Relaxed structures from a DFT study of Y in place of Hf paired with a vacancy of O at the 180° domain wall on (100) in polar orthorhombic (Pca21) Hf0.5Zr0.5O2

They can include metastable forms and reference structures, such as a clean host or a free molecule. Learned potentials proposed many of the starting structures, and made any amorphous part.

The defect with the wall at one place (Hf31O127YZr32, charge +1), relaxed in r2SCAN+rVV10:
191
Lattice="5.0629 5.039 0 -5.0629 5.039 0 -0.0854 -0.0874 41.9046" pbc="T T T"
Hf 0.079 4.935 0.176
Hf 0.078 9.974 0.176
O -2.854 5.784 0.593
O 2.209 5.783 0.593
O -1.255 3.431 1.264
O -1.255 8.47 1.263
O 1.261 3.595 1.371
O 1.261 8.635 1.372
O -0.5 0.803 1.933
O -0.5 5.842 1.933
Zr -2.443 4.909 2.453
Zr 2.619 4.909 2.453
Hf 0.045 2.572 2.783
Hf 0.045 7.611 2.783
O -3.126 6.659 3.236
O 1.937 6.659 3.235
O -1.191 3.947 3.861
O 3.872 3.947 3.861
O -3.743 3.936 3.997
O 1.32 3.936 3.997
O -0.615 1.572 4.524
O -0.615 6.611 4.523
Zr -2.473 2.563 5.057
Zr -2.473 7.602 5.057
Hf 0.059 4.902 5.396
Hf 0.059 9.941 5.396
O -3.161 5.877 5.885
O 1.902 5.877 5.885
O -1.199 3.535 6.462
O -1.199 8.574 6.462
O 1.318 3.534 6.621
O 1.318 8.573 6.621
O -0.621 0.865 7.145
O -0.621 5.904 7.145
Zr -2.474 4.914 7.674
Zr 2.589 4.914 7.674
Hf 0.054 2.571 8.01
Hf 0.054 7.61 8.01
O -3.166 6.636 8.514
O 1.897 6.636 8.514
O -1.202 3.937 9.08
O 3.861 3.937 9.08
O -3.748 3.945 9.238
O 1.314 3.945 9.238
O -0.622 1.574 9.773
O -0.622 6.613 9.773
Zr -2.479 2.563 10.289
Zr -2.479 7.602 10.289
Hf 0.054 4.904 10.626
Hf 0.055 9.943 10.626
O -3.162 5.875 11.134
O 1.901 5.875 11.134
O -1.204 3.542 11.701
O -1.204 8.581 11.702
O 1.311 3.528 11.848
O 1.311 8.567 11.848
O -0.609 0.856 12.413
O -0.608 5.895 12.414
Zr -2.48 4.913 12.903
Zr 2.582 4.913 12.902
Hf 0.056 2.578 13.24
Hf 0.056 7.617 13.24
O -3.133 6.668 13.732
O 1.93 6.668 13.732
O -1.216 3.92 14.329
O 3.847 3.921 14.329
O -3.764 3.974 14.437
O 1.298 3.973 14.436
O -0.52 1.623 15.087
O -0.519 6.663 15.087
Zr -2.493 2.558 15.508
Zr 2.57 2.562 15.507
Hf 0.075 4.891 15.838
Hf 0.075 9.928 15.839
O -2.865 5.744 16.241
O 2.194 5.74 16.242
O 1.211 3.333 17.006
O -1.307 3.663 16.999
O 1.21 8.373 17.002
O -1.309 8.701 16.999
O 0.194 0.728 17.728
O 0.189 5.764 17.728
Zr -2.702 4.907 18.11
Zr 2.356 4.906 18.118
Hf -0.141 2.57 18.444
Hf -0.144 7.607 18.44
O -2.107 6.695 18.895
O 2.95 6.708 18.874
O -3.932 3.978 19.554
O 1.127 3.982 19.564
O -1.393 3.946 19.685
O 3.673 3.938 19.675
O 0.501 1.616 20.236
O 0.497 6.662 20.239
Zr -2.679 2.588 20.704
Zr 2.385 2.583 20.717
Hf -0.117 9.941 21.04
Hf -0.136 4.918 21.06
O 3.095 5.891 21.535
O -1.985 5.911 21.619
O 1.124 3.556 22.159
O 1.137 8.593 22.152
O -1.395 3.554 22.302
O -1.389 8.562 22.294
O 0.546 0.873 22.826
O 0.558 5.921 22.832
Zr 2.434 4.977 23.277
Zr -2.659 4.915 23.353
Hf -0.148 2.562 23.662
Hf -0.103 7.63 23.689
O 3.084 6.684 24.182
O -1.893 6.555 24.412
O -3.933 3.951 24.746
O 1.168 3.972 24.751
O 3.677 4.026 24.834
O -1.369 3.965 24.947
O 0.624 1.586 25.412
O 0.551 6.637 25.466
Zr 2.384 2.749 25.875
Zr -2.678 2.62 26.007
Hf 0.002 4.845 26.283
Hf 4.927 4.956 26.317
O 3.15 5.988 26.833
O 1.142 8.675 27.348
O 1.09 3.462 27.352
O -1.468 8.595 27.397
O -1.438 3.897 27.528
O 0.545 0.897 28.042
O 0.582 5.82 27.966
Zr 2.361 4.918 28.643
Zr -2.825 4.857 28.832
Hf -0.206 2.589 28.976
Y -0.169 7.577 28.955
O -2.154 6.63 29.34
O 2.996 6.701 29.391
O 1.053 3.926 29.976
O -1.44 3.91 30.232
O -3.985 3.981 30.176
O 3.565 3.99 30.203
O 0.439 1.576 30.673
O 0.582 6.535 30.77
Zr 2.32 2.576 31.255
Zr 2.345 7.58 31.336
Hf -0.184 4.907 31.629
Hf 4.864 4.899 31.659
O -2.035 5.889 32.047
O 3.056 5.885 32.123
O 1.077 3.529 32.637
O 1.07 8.553 32.707
O -1.446 8.568 32.823
O -1.446 3.547 32.856
O 0.515 0.879 33.334
O 0.482 5.88 33.379
Zr -2.71 4.911 33.92
Zr 2.348 4.9 33.925
Hf -0.186 2.564 34.254
Hf -0.179 7.599 34.255
O -2.023 6.634 34.716
O 3.046 6.624 34.726
O -3.98 3.941 35.298
O 1.078 3.924 35.288
O -1.435 3.934 35.459
O 3.628 3.934 35.45
O 0.5 1.562 35.978
O 0.503 6.607 35.987
Zr -2.704 2.562 36.539
Zr 2.357 2.557 36.535
Hf -0.171 4.901 36.873
Hf 4.893 4.899 36.874
O -2.019 5.867 37.341
O 3.044 5.867 37.344
O 1.091 3.539 37.916
O 1.091 8.577 37.922
O -1.43 8.555 38.049
O -1.43 3.518 38.053
O 0.472 0.838 38.634
O 0.469 5.874 38.638
Zr -2.674 4.901 39.148
Zr 2.389 4.901 39.146
Hf -0.193 2.569 39.48
Hf -0.193 7.608 39.48
O -2.148 6.706 39.926
O 2.915 6.705 39.926
O 1.173 3.849 40.546
O -3.89 3.85 40.548
O -1.345 4.063 40.648
O 3.718 4.063 40.646
O 0.146 1.657 41.284
O 0.147 6.696 41.285
Zr -2.675 2.521 41.757
Zr 2.387 2.521 41.756

The defect with the wall at one place (Hf31O127YZr32, charge +1), relaxed in r2SCAN+rVV10:
191
Lattice="5.0629 5.039 0 -5.0629 5.039 0 -0.0854 -0.0874 41.9046" pbc="T T T"
Hf -4.952 4.945 0.143
Hf 0.114 4.945 0.143
O -2.818 5.8 0.601
O 2.254 5.793 0.595
O -1.229 3.435 1.266
O -1.229 8.475 1.261
O 1.29 3.604 1.375
O 1.29 8.644 1.37
O -0.463 0.808 1.935
O -0.466 5.847 1.929
Zr -2.413 4.919 2.419
Zr 2.652 4.919 2.421
Hf 0.072 2.58 2.756
Hf 0.07 7.621 2.754
O 1.96 6.667 3.247
O -3.109 6.655 3.266
O -1.168 3.951 3.867
O 3.899 3.954 3.855
O 1.348 3.948 4.01
O -3.715 3.963 4.003
O -0.606 1.586 4.53
O -0.602 6.609 4.516
Zr -2.454 2.572 5.025
Zr -2.445 7.619 5.033
Hf 0.063 4.895 5.376
Hf 0.075 9.964 5.379
O 1.878 5.906 5.913
O -3.18 5.949 5.983
O -1.175 8.606 6.442
O -1.188 3.535 6.495
O 1.361 8.598 6.593
O 1.34 3.518 6.66
O -0.669 5.915 7.099
O -0.603 0.878 7.171
Zr -2.481 4.923 7.662
Zr 2.583 4.951 7.656
Hf 0.097 7.595 7.93
Hf 0.041 2.603 8.045
O 1.906 6.637 8.554
O -3.33 6.446 8.905
O 3.855 3.915 9.04
O -1.218 3.978 9.105
O -3.768 3.904 9.206
O 1.337 3.963 9.245
O -0.603 6.606 9.591
O -0.775 1.612 9.753
Zr -2.508 2.642 10.347
Zr -2.296 7.635 10.31
Hf 0.008 9.999 10.483
Hf 0.024 4.91 10.611
O 1.528 6.164 11.346
O -1.135 8.76 11.57
O -3.601 4.058 11.737
O 1.406 3.522 11.817
O -1.122 3.583 11.768
O -1.374 6.154 11.829
O -0.583 0.942 12.253
Zr 2.687 4.902 12.978
Y 0.174 7.562 13.101
Zr -2.353 4.929 13.171
Hf 0.076 2.548 13.278
O -3.243 6.615 13.736
O 2.097 6.618 13.787
O 3.889 3.938 14.317
O -1.138 3.858 14.374
O -3.687 3.884 14.543
O 1.35 3.952 14.458
O -0.771 6.379 14.764
O -0.568 1.531 15.004
Zr -2.45 7.589 15.536
Zr -2.426 2.511 15.617
Hf 0.075 4.882 15.916
Hf 0.096 9.912 15.894
O -3.142 5.873 16.374
O 1.866 5.868 16.391
O -1.164 8.53 16.911
O -1.162 3.521 16.965
O 1.348 3.508 17.102
O 1.35 8.57 17.145
O -0.635 0.851 17.61
O -0.623 5.923 17.577
Zr -2.452 4.902 18.199
Zr 2.609 4.881 18.194
Hf 0.077 2.539 18.526
Hf 0.084 7.588 18.529
O -3.163 6.607 19.01
O 1.905 6.596 19.008
O -1.176 3.919 19.565
O 3.885 3.913 19.558
O 1.336 3.912 19.738
O -3.725 3.91 19.751
O -0.616 1.541 20.246
O -0.622 6.573 20.236
Zr -2.456 2.543 20.82
Zr -2.458 7.583 20.819
Hf 0.073 4.888 21.149
Hf -4.987 4.89 21.152
O -3.157 5.866 21.632
O 1.905 5.865 21.631
O -1.184 3.523 22.194
O -1.184 8.563 22.19
O 1.331 3.521 22.363
O 1.332 8.561 22.368
O -0.612 0.856 22.882
O -0.612 5.896 22.879
Zr -2.463 4.899 23.44
Zr 2.599 4.899 23.439
Hf 0.071 2.555 23.774
Hf 0.071 7.594 23.773
O -3.15 6.626 24.253
O 1.913 6.625 24.254
O -1.189 3.924 24.821
O 3.874 3.924 24.82
O -3.738 3.931 24.98
O 1.324 3.932 24.978
O -0.599 1.567 25.53
O -0.599 6.605 25.529
Zr -2.466 2.557 26.058
Zr -2.466 7.596 26.058
Hf -4.992 4.893 26.393
Hf 0.071 4.893 26.393
O -3.122 5.843 26.856
O 1.941 5.842 26.856
O -1.204 3.551 27.453
O -1.204 8.59 27.452
O 1.311 3.502 27.571
O 1.311 8.541 27.572
O -0.509 0.815 28.21
O -0.509 5.854 28.209
Zr -2.483 4.914 28.667
Zr 2.58 4.914 28.667
Hf 0.091 2.583 28.994
Hf 0.091 7.622 28.994
O -2.862 6.771 29.373
O 2.201 6.771 29.373
O -1.3 3.811 30.128
O 3.763 3.811 30.128
O -3.846 4.14 30.139
O 1.217 4.14 30.139
O 0.198 1.706 30.861
O 0.199 6.745 30.861
Zr -2.697 2.57 31.276
Zr 2.366 2.57 31.276
Hf -0.138 4.904 31.602
Hf 4.925 4.904 31.602
O -2.109 5.811 32.01
O 2.954 5.81 32.01
O 1.13 3.496 32.698
O 1.13 8.535 32.698
O -1.388 3.542 32.812
O -1.388 8.58 32.812
O 0.492 0.819 33.376
O 0.492 5.858 33.376
Zr -2.677 4.899 33.874
Zr 2.386 4.899 33.874
Hf -0.138 2.563 34.212
Hf -0.138 7.602 34.212
O -2.002 6.64 34.689
O 3.06 6.64 34.688
O -3.939 3.933 35.294
O 1.123 3.932 35.293
O -1.393 3.936 35.436
O 3.67 3.936 35.436
O 0.53 1.574 35.984
O 0.53 6.613 35.984
Zr -2.667 2.559 36.489
Zr 2.396 2.559 36.489
Hf -0.128 4.894 36.832
Hf -0.128 9.933 36.832
O -1.984 5.865 37.331
O 3.08 5.865 37.33
O 1.133 3.538 37.914
O 1.133 8.577 37.914
O -1.39 3.513 38.038
O -1.39 8.552 38.038
O 0.507 0.833 38.635
O 0.506 5.872 38.634
Zr -2.636 4.904 39.103
Zr 2.426 4.904 39.102
Hf -0.151 2.571 39.443
Hf -0.149 7.611 39.443
O -2.105 6.703 39.926
O 2.955 6.706 39.923
O -3.856 3.863 40.543
O 1.207 3.861 40.541
O -1.314 4.065 40.643
O 3.75 4.064 40.64
O 0.191 1.669 41.28
O 0.2 6.706 41.279
Zr -2.641 2.532 41.717
Zr 2.421 2.535 41.716

The defect with the wall at one place (Hf31O127YZr32, charge +1), relaxed in r2SCAN+rVV10:
191
Lattice="5.0629 5.039 0 -5.0629 5.039 0 -0.0854 -0.0874 41.9046" pbc="T T T"
Hf 0.089 4.932 0.154
Hf 0.089 9.971 0.154
O -2.842 5.78 0.58
O 2.221 5.78 0.58
O -1.252 3.429 1.251
O -1.252 8.468 1.251
O 1.265 3.593 1.36
O 1.265 8.632 1.36
O -0.494 0.801 1.92
O -0.494 5.84 1.919
Zr -2.444 4.911 2.431
Zr 2.619 4.912 2.431
Hf 0.041 2.574 2.764
Hf 0.041 7.612 2.764
O -3.131 6.66 3.228
O 1.932 6.66 3.228
O -1.2 3.949 3.851
O 3.863 3.949 3.85
O -3.754 3.94 3.992
O 1.309 3.94 3.993
O -0.63 1.578 4.514
O -0.63 6.616 4.514
Zr -2.488 2.568 5.041
Zr 2.575 2.568 5.041
Hf 0.039 4.907 5.381
Hf 0.039 9.946 5.381
O -3.187 5.891 5.884
O 1.876 5.891 5.883
O -1.226 3.548 6.457
O -1.226 8.587 6.456
O 1.292 3.546 6.625
O 1.292 8.584 6.624
O -0.654 0.878 7.139
O -0.655 5.916 7.139
Zr -2.506 4.931 7.664
Zr 2.556 4.931 7.664
Hf 0.016 2.585 8.001
Hf 0.016 7.624 8
O -3.213 6.644 8.521
O 1.85 6.645 8.521
O -1.244 3.951 9.079
O 3.819 3.95 9.076
O -3.792 3.959 9.25
O 1.271 3.958 9.252
O -0.681 1.587 9.766
O -0.681 6.625 9.765
Zr -2.528 2.58 10.286
Zr 2.536 2.58 10.286
Hf -0.003 4.923 10.623
Hf -0.003 9.962 10.621
O -3.24 5.912 11.155
O 1.825 5.909 11.151
O -1.266 3.569 11.707
O -1.266 8.61 11.7
O 1.252 3.557 11.883
O 1.251 8.595 11.876
O -0.701 0.897 12.395
O -0.703 5.935 12.392
Zr -2.551 4.946 12.908
Zr 2.515 4.947 12.908
Hf -0.025 2.601 13.246
Hf -0.025 7.639 13.245
O -3.264 6.652 13.793
O 1.806 6.661 13.78
O -1.287 3.961 14.339
O 3.78 3.961 14.32
O -3.831 3.99 14.495
O 1.23 3.977 14.509
O -0.728 1.606 15.028
O -0.722 6.629 15.022
Zr -2.572 2.591 15.524
Zr 2.497 2.602 15.528
Hf -0.051 4.92 15.877
Hf -0.039 9.992 15.867
O 1.765 5.917 16.413
O -3.288 5.96 16.459
O -1.304 8.648 16.925
O -1.306 3.569 16.989
O 1.24 8.61 17.066
O 1.208 3.521 17.154
O -0.776 5.942 17.637
O -0.691 0.897 17.7
Zr -2.601 4.947 18.138
Zr 2.463 4.949 18.156
Hf -0.032 7.646 18.415
Hf -0.08 2.628 18.565
O 1.839 6.685 19.015
O -3.376 6.562 19.341
O 3.713 3.923 19.536
O -3.871 4.008 19.63
O -1.366 3.974 19.613
O 1.18 4.054 19.709
O -0.482 6.784 20.187
O -0.888 1.617 20.385
Zr 2.615 2.643 20.83
Zr 2.35 7.624 20.796
Hf -0.014 10 20.995
Hf -0.134 4.925 21.098
O -1.733 6.086 21.99
O 1.351 6.101 22.059
O 1.202 8.688 22.127
O 3.66 4.049 22.179
O 1.188 3.535 22.257
O -1.333 3.62 22.289
O 0.678 0.979 22.607
Zr -2.671 4.88 23.471
Zr 2.293 4.919 23.605
Y -0.195 7.564 23.575
Hf -0.069 2.524 23.695
O 3.203 6.625 24.066
O -2.047 6.57 24.364
O 1.106 3.821 24.828
O -3.94 3.901 24.819
O -1.375 3.894 24.933
O 3.633 3.908 24.956
O 0.804 6.294 25.131
O 0.54 1.484 25.408
Zr -2.642 2.524 25.977
Zr 2.397 2.492 26.071
Hf -0.119 9.885 26.34
Hf -0.11 4.855 26.362
O 3.118 5.854 26.806
O -1.885 5.851 26.877
O 1.117 3.505 27.415
O 1.138 8.497 27.369
O -1.381 3.486 27.552
O -1.384 8.548 27.577
O 0.606 0.838 28.043
O 0.604 5.917 28
Zr -2.642 4.859 28.643
Zr 2.415 4.885 28.638
Hf -0.116 2.518 28.971
Hf -0.121 7.567 28.976
O -1.94 6.576 29.463
O 3.123 6.587 29.453
O -3.931 3.895 30.007
O 1.133 3.905 30.006
O -1.379 3.89 30.186
O 3.682 3.894 30.19
O 0.575 1.521 30.688
O 0.582 6.55 30.674
Zr -2.653 2.527 31.265
Zr 2.41 2.528 31.263
Hf -0.123 4.871 31.595
Hf -0.125 9.913 31.596
O -1.953 5.851 32.08
O 3.108 5.851 32.078
O 1.13 3.507 32.636
O 1.13 8.545 32.633
O -1.386 3.507 32.81
O -1.386 8.547 32.812
O 0.56 0.843 33.322
O 0.562 5.885 33.317
Zr -2.657 4.885 33.884
Zr 2.406 4.884 33.885
Hf -0.13 2.538 34.218
Hf -0.13 7.578 34.218
O -1.968 6.608 34.703
O 3.095 6.608 34.702
O -3.938 3.911 35.262
O 1.125 3.911 35.263
O -1.39 3.917 35.429
O 3.673 3.916 35.43
O 0.548 1.545 35.96
O 0.548 6.583 35.959
Zr -2.666 2.545 36.502
Zr 2.397 2.545 36.503
Hf -0.134 4.884 36.842
Hf -0.134 9.923 36.841
O -1.982 5.854 37.325
O 3.081 5.854 37.325
O 1.123 3.526 37.895
O 1.123 8.565 37.895
O -1.4 3.504 38.03
O -1.4 8.543 38.03
O 0.498 0.825 38.618
O 0.499 5.865 38.618
Zr -2.649 4.891 39.117
Zr 2.414 4.891 39.117
Hf -0.169 2.558 39.453
Hf -0.168 7.597 39.453
O -2.126 6.696 39.912
O 2.936 6.696 39.912
O -3.874 3.847 40.529
O 1.189 3.847 40.529
O -1.329 4.054 40.63
O 3.734 4.054 40.63
O 0.167 1.654 41.269
O 0.167 6.693 41.269
Zr -2.664 2.519 41.73
Zr 2.399 2.519 41.73

The defect with the wall at one place (Hf31O127YZr32, charge +1), relaxed in r2SCAN+rVV10:
191
Lattice="5.0629 5.039 0 -5.0629 5.039 0 -0.0854 -0.0874 41.9046" pbc="T T T"
Hf -4.954 4.954 0.149
Hf 0.109 4.954 0.149
O -2.818 5.802 0.582
O 2.245 5.802 0.582
O -1.232 3.449 1.253
O -1.232 8.488 1.253
O 1.286 3.616 1.361
O 1.286 8.655 1.361
O -0.47 0.82 1.923
O -0.47 5.859 1.923
Zr -2.42 4.932 2.424
Zr 2.643 4.932 2.424
Hf 0.065 2.595 2.756
Hf 0.065 7.634 2.756
O -3.105 6.682 3.228
O 1.958 6.682 3.228
O -1.174 3.97 3.85
O 3.888 3.97 3.85
O -3.727 3.963 3.989
O 1.336 3.963 3.989
O -0.602 1.6 4.515
O -0.602 6.639 4.515
Zr -2.461 2.589 5.03
Zr 2.602 2.589 5.03
Hf 0.067 4.927 5.371
Hf 0.067 9.966 5.37
O -3.157 5.91 5.881
O 1.906 5.91 5.881
O -1.196 3.569 6.452
O -1.196 8.608 6.452
O 1.322 3.564 6.617
O 1.322 8.603 6.616
O -0.622 0.896 7.137
O -0.622 5.935 7.137
Zr -2.475 4.951 7.65
Zr 2.588 4.951 7.65
Hf 0.049 2.606 7.987
Hf 0.048 7.645 7.986
O -3.177 6.667 8.514
O 1.884 6.665 8.515
O -1.21 3.971 9.07
O 3.853 3.971 9.07
O -3.758 3.982 9.239
O 1.306 3.981 9.241
O -0.643 1.608 9.761
O -0.643 6.648 9.761
Zr -2.492 2.6 10.268
Zr 2.572 2.6 10.268
Hf 0.035 4.944 10.604
Hf 0.034 9.981 10.605
O -3.198 5.926 11.139
O 1.865 5.929 11.145
O -1.226 3.591 11.69
O -1.226 8.629 11.691
O 1.29 3.575 11.863
O 1.29 8.607 11.862
O -0.657 0.917 12.393
O -0.655 5.951 12.393
Zr -2.509 4.964 12.884
Zr 2.556 4.963 12.889
Hf 0.021 2.628 13.222
Hf 0.02 7.657 13.228
O -3.206 6.685 13.762
O 1.852 6.671 13.786
O -1.238 3.982 14.307
O 3.824 3.975 14.303
O -3.793 4.008 14.464
O 1.277 4.008 14.488
O -0.663 1.628 15.037
O -0.664 6.667 15.055
Zr -2.507 2.626 15.502
Zr 2.536 2.603 15.508
Hf 0.011 9.997 15.825
Hf 0.022 4.95 15.868
O -3.254 5.931 16.387
O 1.846 5.971 16.469
O -1.233 3.614 16.917
O -1.256 8.678 16.907
O 1.282 8.61 17.028
O 1.29 3.59 17.061
O -0.724 0.882 17.79
O -0.596 5.902 17.77
Zr -2.497 4.953 18.155
Zr 2.483 4.954 18.176
Hf 0.032 7.744 18.337
Hf 0.136 2.565 18.45
O -2.932 6.801 18.803
O 1.611 6.643 19.186
O -1.339 3.663 19.551
O -3.883 4.147 19.564
O 1.206 4.116 19.649
O -1.291 8.716 19.605
O 0.277 1.747 20.359
Zr 2.335 2.533 20.783
Zr -2.637 2.585 20.828
Hf -0.121 4.678 21.141
Hf 4.937 4.927 21.076
O -1.805 5.879 21.28
O 3.104 5.861 21.416
O 1.183 8.598 22.067
O 1.132 3.416 22.238
O -1.424 8.643 22.205
O -1.356 3.559 22.324
O 0.734 5.935 22.413
O 0.549 0.801 22.822
Zr 2.423 4.871 23.364
Zr -2.716 4.849 23.466
Y -0.134 7.544 23.673
Hf -0.112 2.504 23.787
O -2.119 6.59 24.147
O 3.068 6.628 24.13
O 1.119 3.939 24.741
O -3.9 3.982 24.847
O -1.373 3.89 24.945
O 3.638 3.944 24.955
O 0.507 1.564 25.485
O 0.634 6.51 25.464
Zr 2.398 2.558 26.022
Zr 2.399 7.565 26.039
Hf -0.123 4.884 26.367
Hf -0.135 9.904 26.378
O -1.955 5.876 26.815
O 3.113 5.87 26.853
O 1.134 3.513 27.391
O 1.128 8.53 27.417
O -1.391 3.525 27.584
O -1.387 8.557 27.575
O 0.569 0.846 28.084
O 0.553 5.877 28.101
Zr -2.655 4.894 28.651
Zr 2.405 4.895 28.658
Hf -0.129 2.543 28.982
Hf -0.123 7.582 28.99
O -1.961 6.612 29.464
O 3.105 6.61 29.47
O -3.93 3.921 30.029
O 1.129 3.914 30.023
O -1.384 3.917 30.203
O 3.678 3.917 30.2
O 0.561 1.548 30.709
O 0.566 6.587 30.714
Zr 2.404 2.548 31.273
Zr -2.655 2.551 31.276
Hf -0.125 4.893 31.604
Hf -0.125 9.932 31.604
O -1.959 5.869 32.089
O 3.104 5.87 32.091
O 1.131 3.529 32.651
O 1.131 8.568 32.654
O -1.385 3.527 32.824
O -1.386 8.565 32.822
O 0.56 0.863 33.337
O 0.558 5.9 33.339
Zr -2.654 4.907 33.891
Zr 2.409 4.907 33.89
Hf -0.125 2.561 34.224
Hf -0.125 7.601 34.223
O -1.964 6.631 34.714
O 3.099 6.63 34.714
O -3.932 3.933 35.277
O 1.131 3.932 35.276
O -1.383 3.94 35.439
O 3.68 3.94 35.438
O 0.554 1.568 35.972
O 0.554 6.607 35.972
Zr -2.657 2.565 36.505
Zr 2.406 2.566 36.505
Hf -0.123 4.904 36.843
Hf -0.123 9.942 36.843
O -1.971 5.875 37.333
O 3.092 5.874 37.333
O 1.135 3.547 37.905
O 1.135 8.586 37.905
O -1.387 3.523 38.036
O -1.387 8.562 38.036
O 0.513 0.845 38.627
O 0.513 5.884 38.627
Zr -2.634 4.913 39.115
Zr 2.429 4.913 39.115
Hf -0.152 2.579 39.451
Hf -0.151 7.618 39.451
O -2.108 6.716 39.917
O 2.955 6.716 39.917
O -3.857 3.868 40.534
O 1.206 3.868 40.534
O -1.313 4.075 40.634
O 3.75 4.074 40.634
O 0.188 1.677 41.274
O 0.188 6.716 41.274
Zr -2.645 2.541 41.725
Zr 2.418 2.541 41.725

The defect with the wall at one place (Hf31O127YZr32, charge +1), relaxed in r2SCAN+rVV10:
191
Lattice="5.0629 5.039 0 -5.0629 5.039 0 -0.0854 -0.0874 41.9046" pbc="T T T"
Hf -4.96 4.938 0.16
Hf 0.103 4.938 0.16
O -2.828 5.785 0.588
O 2.235 5.785 0.587
O -1.239 3.432 1.259
O -1.24 8.471 1.259
O 1.278 3.598 1.367
O 1.278 8.637 1.367
O -0.481 0.803 1.927
O -0.481 5.842 1.927
Zr -2.43 4.914 2.436
Zr 2.633 4.914 2.437
Hf 0.054 2.577 2.768
Hf 0.054 7.616 2.768
O -3.118 6.663 3.233
O 1.946 6.663 3.233
O -1.187 3.95 3.857
O 3.876 3.95 3.857
O -3.739 3.942 3.996
O 1.323 3.942 3.996
O -0.615 1.579 4.519
O -0.615 6.618 4.519
Zr -2.474 2.568 5.043
Zr -2.474 7.607 5.043
Hf 0.053 4.907 5.383
Hf 0.053 9.946 5.383
O -3.172 5.889 5.886
O 1.891 5.889 5.886
O -1.21 3.546 6.459
O -1.211 8.585 6.459
O 1.307 3.543 6.625
O 1.307 8.582 6.625
O -0.639 0.874 7.142
O -0.639 5.913 7.142
Zr -2.491 4.927 7.664
Zr 2.571 4.927 7.663
Hf 0.031 2.582 7.999
Hf 0.032 7.621 7.999
O -3.197 6.641 8.521
O 1.866 6.641 8.52
O -1.228 3.946 9.078
O 3.834 3.946 9.078
O -3.775 3.955 9.249
O 1.287 3.955 9.249
O -0.664 1.583 9.765
O -0.664 6.622 9.766
Zr -2.512 2.573 10.283
Zr 2.552 2.574 10.283
Hf 0.013 4.918 10.618
Hf 0.012 9.955 10.618
O 1.842 5.901 11.148
O -3.222 5.904 11.151
O -1.249 3.562 11.7
O -1.249 8.6 11.7
O 1.269 3.549 11.875
O 1.267 8.589 11.874
O -0.684 0.887 12.39
O -0.685 5.927 12.391
Zr -2.533 4.938 12.9
Zr 2.532 4.938 12.903
Hf -0.007 2.592 13.236
Hf -0.008 7.63 13.24
O -3.244 6.643 13.787
O 1.825 6.654 13.771
O 3.797 3.95 14.321
O -1.268 3.951 14.322
O -3.811 3.975 14.498
O 1.244 3.97 14.496
O -0.705 1.592 15.017
O -0.706 6.621 15.026
Zr -2.548 2.587 15.516
Zr 2.512 2.586 15.525
Hf -0.031 4.914 15.86
Hf -0.021 9.971 15.86
O 1.792 5.908 16.384
O -3.261 5.929 16.451
O -1.288 3.575 16.948
O -1.279 8.62 16.931
O 1.238 3.529 17.113
O 1.226 8.586 17.101
O -0.717 0.895 17.655
O -0.72 5.939 17.688
Zr 2.484 4.971 18.111
Zr -2.561 4.928 18.162
Hf -0.032 2.594 18.513
Hf -0.016 7.646 18.457
O 1.76 6.675 18.994
O -3.282 6.583 19.229
O -1.284 3.939 19.547
O 3.753 3.923 19.531
O 1.238 4.009 19.639
O -3.848 4.002 19.683
O -0.669 1.621 20.325
O -0.797 6.661 20.511
Zr 2.518 2.764 20.747
Zr -2.55 2.588 20.778
Hf 0.07 4.934 21.117
Hf -0.02 9.926 21.064
O 2.026 5.814 21.47
O 1.213 3.378 22.2
O -1.335 3.737 22.182
O 3.686 3.924 22.22
O 1.241 8.53 22.172
O 0.782 0.906 22.593
O 0.172 5.588 23.036
Zr -2.637 4.805 23.533
Zr 2.212 4.976 23.463
Hf -0.054 2.535 23.704
Y -0.175 7.612 23.695
O 3.139 6.67 23.975
O -2.189 6.662 24.088
O 1.109 3.871 24.82
O -1.347 3.861 24.948
O -3.885 3.994 24.874
O 3.612 3.953 24.994
O 0.486 1.524 25.396
O 0.738 6.495 25.457
Zr 2.386 2.546 26.021
Zr -2.633 2.539 26.055
Hf -0.096 4.89 26.373
Hf -0.131 9.905 26.378
O -1.93 5.862 26.78
O 3.132 5.881 26.852
O 1.144 3.507 27.404
O 1.15 8.524 27.42
O -1.369 3.533 27.592
O -1.374 8.558 27.588
O 0.602 0.862 28.058
O 0.567 5.876 28.1
Zr -2.639 4.891 28.654
Zr 2.42 4.888 28.667
Hf -0.112 2.542 28.991
Hf -0.109 7.581 28.994
O -1.946 6.607 29.459
O 3.124 6.604 29.47
O -3.916 3.924 30.027
O 1.144 3.913 30.029
O -1.37 3.911 30.207
O 3.692 3.909 30.207
O 0.578 1.539 30.705
O 0.579 6.584 30.715
Zr -2.643 2.547 31.283
Zr 2.418 2.542 31.281
Hf -0.114 4.89 31.612
Hf -0.114 9.928 31.612
O -1.948 5.864 32.091
O 3.116 5.866 32.093
O 1.141 3.521 32.653
O 1.141 8.561 32.655
O -1.375 3.523 32.828
O -1.376 8.561 32.827
O 0.57 0.858 33.338
O 0.568 5.895 33.341
Zr -2.647 4.898 33.9
Zr 2.416 4.898 33.899
Hf -0.119 2.553 34.233
Hf -0.119 7.592 34.232
O -1.958 6.622 34.716
O 3.105 6.622 34.717
O -3.927 3.924 35.279
O 1.136 3.924 35.279
O -1.379 3.93 35.444
O 3.684 3.93 35.443
O 0.558 1.557 35.974
O 0.558 6.597 35.975
Zr -2.654 2.556 36.515
Zr 2.409 2.556 36.515
Hf -0.122 4.895 36.853
Hf -0.122 9.934 36.853
O -1.971 5.864 37.337
O 3.092 5.864 37.337
O 1.135 3.535 37.908
O 1.135 8.574 37.908
O -1.387 3.514 38.042
O -1.387 8.552 38.042
O 0.511 0.834 38.631
O 0.511 5.873 38.631
Zr -2.636 4.899 39.127
Zr 2.427 4.899 39.127
Hf -0.156 2.566 39.462
Hf -0.156 7.605 39.462
O -2.112 6.704 39.922
O 2.95 6.704 39.922
O -3.861 3.853 40.539
O 1.202 3.853 40.539
O -1.317 4.061 40.64
O 3.746 4.061 40.64
O 0.182 1.661 41.279
O 0.182 6.7 41.279
Zr -2.652 2.524 41.737
Zr 2.411 2.524 41.737
